Relaxed crystal structures

BeTe (Fm-3m), relaxed in r2SCAN:
{"group": "Fm-3m", "cell": {"a": 5.37}, "sites": [["Be", "4a", 0, 0, 0], ["Te", "4b", 0.5, 0.5, 0.5]]}
